Relaxed structures from a DFT study of gaseous SnH3(NH2); name: amidotrihydridotin

They can include metastable forms and fragments. An ion may have rearranged or come apart. Learned potentials proposed many of the starting structures.

The neutral form of SnH3(NH2) (5 H, 1 N and 1 Sn atoms, singlet), relaxed in ωB97X-D3(BJ):
7
pbc="F F F"
Sn -0.627 0.249 -0.359
H -1.124 -0.879 -1.529
H -0.352 1.787 -1.029
H -1.807 0.361 0.874
N 1.169 -0.399 0.322
H 1.594 0.212 1.007
H 1.148 -1.331 0.714

The cation of SnH3(NH2) (5 H, 1 N and 1 Sn atoms, charge +1, doublet), relaxed in ωB97X-D3(BJ):
7
pbc="F F F"
Sn -0.187 -0.618 -0.783
H -0.444 -2.012 0.123
H -1.534 0.165 -1.409
H 1.282 -0.468 -1.582
N 0.223 0.743 0.915
H -0.486 1.288 1.412
H 1.147 0.903 1.325

The anion of SnH3(NH2) (5 H, 1 N and 1 Sn atoms, charge -1, doublet), relaxed in ωB97X-D3(BJ):
7
pbc="F F F"
Sn -0.708 0.221 -0.001
H -1.137 -1.01 -1.171
H -0.315 1.603 -1.002
H -2.448 0.745 0.364
N 1.408 -0.457 0.208
H 1.84 0.214 0.844
H 1.36 -1.316 0.757
